Relaxed structures from a DFT study of gaseous Mo(iPrCp)2; name: bis(isopropylcyclopentadienyl)molybdenum

They can include metastable forms and fragments. An ion may have rearranged or come apart. Learned potentials proposed many of the starting structures.

The neutral form of Mo(iPrCp)2 (16 C, 22 H and 1 Mo atoms, triplet), relaxed in ωB97X-D3(BJ):
39
pbc="F F F"
Mo -0.364 1.298 -0.575
C -0.279 0.129 -2.559
C -1.052 -0.667 -1.666
C -0.77 -2.091 -1.245
C 0.725 -2.367 -1.068
C -1.4 -3.066 -2.251
C -2.191 0.098 -1.282
C -2.135 1.371 -1.942
C -0.939 1.389 -2.739
H 0.656 -0.171 -3.031
H -1.267 -2.243 -0.272
H 0.891 -3.387 -0.686
H 1.258 -2.282 -2.029
H 1.18 -1.652 -0.366
H -2.481 -2.886 -2.355
H -0.941 -2.943 -3.246
H -1.251 -4.111 -1.933
H -2.979 -0.246 -0.612
H -2.893 2.152 -1.897
H -0.621 2.188 -3.408
C -0.311 1.976 1.626
C 0.891 1.243 1.412
C 1.352 0.016 2.165
C 0.197 -0.922 2.523
C 2.135 0.437 3.417
C 1.628 1.912 0.392
C 0.89 3.069 -0.026
C -0.322 3.108 0.746
H -1.091 1.721 2.343
H 2.045 -0.529 1.501
H -0.497 -0.441 3.232
H -0.378 -1.204 1.628
H 0.574 -1.841 3.001
H 1.484 0.996 4.109
H 2.984 1.087 3.155
H 2.526 -0.444 3.952
H 2.602 1.599 0.015
H 1.221 3.817 -0.746
H -1.082 3.887 0.717

The cation of Mo(iPrCp)2 (16 C, 22 H and 1 Mo atoms, charge +1, quartet), relaxed in ωB97X-D3(BJ):
39
pbc="F F F"
Mo 1.142 0.364 -0.21
C 2.568 -1.458 -0.235
C 1.242 -1.95 -0.45
C 0.475 -2.908 0.438
C -1.038 -2.692 0.338
C 0.952 -2.849 1.892
C 0.788 -1.385 -1.683
C 1.823 -0.566 -2.222
C 2.926 -0.612 -1.326
H 3.206 -1.694 0.616
H 0.699 -3.917 0.049
H -1.316 -1.678 0.676
H -1.413 -2.826 -0.688
H -1.57 -3.413 0.976
H 0.387 -3.565 2.507
H 0.796 -1.844 2.32
H 2.017 -3.104 1.991
H -0.184 -1.559 -2.145
H 1.777 -0.009 -3.158
H 3.878 -0.095 -1.45
C 0.391 2.554 -0.232
C -0.652 1.75 0.325
C -2.059 1.588 -0.203
C -2.941 2.716 0.355
C -2.107 1.542 -1.732
C -0.141 1.186 1.534
C 1.197 1.642 1.723
C 1.525 2.491 0.63
H 0.328 3.131 -1.156
H -2.441 0.63 0.188
H -2.927 2.731 1.455
H -2.592 3.698 -0.005
H -3.983 2.584 0.027
H -1.475 0.734 -2.137
H -1.772 2.494 -2.174
H -3.137 1.368 -2.077
H -0.694 0.526 2.205
H 1.85 1.389 2.56
H 2.475 3.005 0.479

The anion of Mo(iPrCp)2 (16 C, 22 H and 1 Mo atoms, charge -1, doublet), relaxed in ωB97X-D3(BJ):
39
pbc="F F F"
Mo -0.363 1.323 -0.585
C -0.236 0.168 -2.513
C -0.979 -0.614 -1.555
C -0.722 -2.053 -1.176
C 0.771 -2.357 -1.036
C -1.383 -3.013 -2.18
C -2.164 0.137 -1.225
C -2.144 1.377 -1.956
C -0.947 1.396 -2.754
H 0.697 -0.128 -2.992
H -1.197 -2.22 -0.193
H 0.941 -3.382 -0.661
H 1.281 -2.268 -2.01
H 1.239 -1.636 -0.349
H -2.463 -2.81 -2.259
H -0.945 -2.876 -3.183
H -1.247 -4.069 -1.884
H -2.953 -0.2 -0.551
H -2.917 2.146 -1.94
H -0.653 2.182 -3.45
C -0.344 1.947 1.577
C 0.831 1.153 1.317
C 1.298 -0.047 2.105
C 0.14 -0.964 2.503
C 2.103 0.386 3.342
C 1.615 1.867 0.34
C 0.922 3.078 -0.014
C -0.294 3.127 0.753
H -1.131 1.707 2.293
H 1.978 -0.622 1.45
H -0.534 -0.456 3.213
H -0.452 -1.23 1.615
H 0.505 -1.887 2.989
H 1.466 0.973 4.025
H 2.953 1.024 3.05
H 2.496 -0.485 3.899
H 2.586 1.546 -0.043
H 1.275 3.843 -0.707
H -1.026 3.935 0.746
